Relaxed surfaces of LaSc2O4 (Cmcm)

Miller indices refer to the conventional cell with roughly a = 3.2 Å, b = 10.5 Å, c = 10.6 Å. A slab's termination, or an adsorbate's site, needn't be the most stable one. Unless it was free, the lattice is the bulk crystal's, which may come from another functional.

A (130) slab with C added as an adsorbate (CLa8O32Sc16), relaxed in RPBE with the first 34 atoms held:
57
Lattice="7.2205 0 0 0 10.7241 0 0 0 24.5182" pbc="T T F"
O 2.025 8.043 6.548
La 6.928 8.043 6.643
O 4.856 6.509 7.08
O 4.856 9.577 7.08
Sc 2.706 6.21 7.273
Sc 2.706 9.876 7.273
O 0.466 5.554 7.486
O 0.466 10.532 7.486
Sc 5.624 0.635 7.758
Sc 5.624 4.727 7.758
O 3.439 1.089 7.91
La 1.703 2.681 7.853
O 3.439 4.273 7.91
O 6.395 2.681 8.027
O 7.114 8.043 8.997
La 4.676 8.043 9.058
O 2.645 6.551 9.387
O 2.645 9.535 9.387
Sc 0.509 6.069 9.552
Sc 0.509 10.017 9.552
O 5.609 0.036 9.794
O 5.609 5.326 9.794
Sc 3.415 0.735 10.056
Sc 3.415 4.627 10.056
O 1.3 1.179 10.199
O 1.3 4.183 10.199
O 4.096 2.681 10.544
La 6.579 2.681 10.517
La 2.399 8.043 11.501
O 4.883 8.043 11.474
O 0.458 6.541 11.819
O 0.458 9.545 11.819
Sc 5.564 6.097 11.962
Sc 5.564 9.99 11.962
O 3.378 0.047 12.051
O 3.378 5.315 12.051
Sc 1.302 0.577 12.594
O 6.306 1.212 12.607
O 6.306 4.15 12.607
Sc 1.302 4.785 12.594
O 1.817 2.681 13.013
La 4.173 2.681 12.956
O 2.738 8.043 13.84
O 5.602 6.401 14.017
O 5.602 9.685 14.017
O 1.059 0.391 14.617
O 1.059 4.971 14.617
Sc 6.194 0.909 14.699
Sc 6.194 4.453 14.699
O 4.114 1.12 14.912
O 4.114 4.242 14.912
Sc 3.678 6.512 14.862
Sc 3.678 9.574 14.862
La 6.631 8.043 15.254
La 1.919 2.681 15.379
O 6.822 2.681 15.529
C 4.5 8.043 16.099

A (130) slab with C added as an adsorbate (CLa8O32Sc16), relaxed in RPBE with the first 34 atoms held:
57
Lattice="7.2205 0 0 0 10.7241 0 0 0 24.5182" pbc="T T F"
O 2.025 8.043 6.548
La 6.928 8.043 6.643
O 4.856 6.509 7.08
O 4.856 9.577 7.08
Sc 2.706 6.21 7.273
Sc 2.706 9.876 7.273
O 0.466 5.554 7.486
O 0.466 10.532 7.486
Sc 5.624 0.635 7.758
Sc 5.624 4.727 7.758
O 3.439 1.089 7.91
La 1.703 2.681 7.853
O 3.439 4.273 7.91
O 6.395 2.681 8.027
O 7.114 8.043 8.997
La 4.676 8.043 9.058
O 2.645 6.551 9.387
O 2.645 9.535 9.387
Sc 0.509 6.069 9.552
Sc 0.509 10.017 9.552
O 5.609 0.036 9.794
O 5.609 5.326 9.794
Sc 3.415 0.735 10.056
Sc 3.415 4.627 10.056
O 1.3 1.179 10.199
O 1.3 4.183 10.199
O 4.096 2.681 10.544
La 6.579 2.681 10.517
La 2.399 8.043 11.501
O 4.883 8.043 11.474
O 0.458 6.541 11.819
O 0.458 9.545 11.819
Sc 5.564 6.097 11.962
Sc 5.564 9.99 11.962
O 3.365 5.398 12.225
O 3.433 10.665 12.161
O 6.294 1.218 12.329
Sc 1.119 0.753 12.465
Sc 1.256 4.663 12.499
O 6.327 4.138 12.607
O 1.885 2.652 12.772
La 4.143 2.57 13.125
O 5.476 6.38 14.096
O 2.697 7.943 14.085
O 5.459 9.862 14.057
Sc 3.387 9.852 14.24
O 1.481 10.644 14.228
Sc 3.467 5.913 14.279
O 1.184 5.157 14.444
Sc 6.41 4.429 14.675
O 4.27 4.112 14.803
La 0.149 8.627 14.86
O 6.674 2.475 15.434
O 3.661 0.542 15.684
Sc 5.686 0.64 15.674
La 1.451 1.225 16.262
C 7.16 10.208 16.569
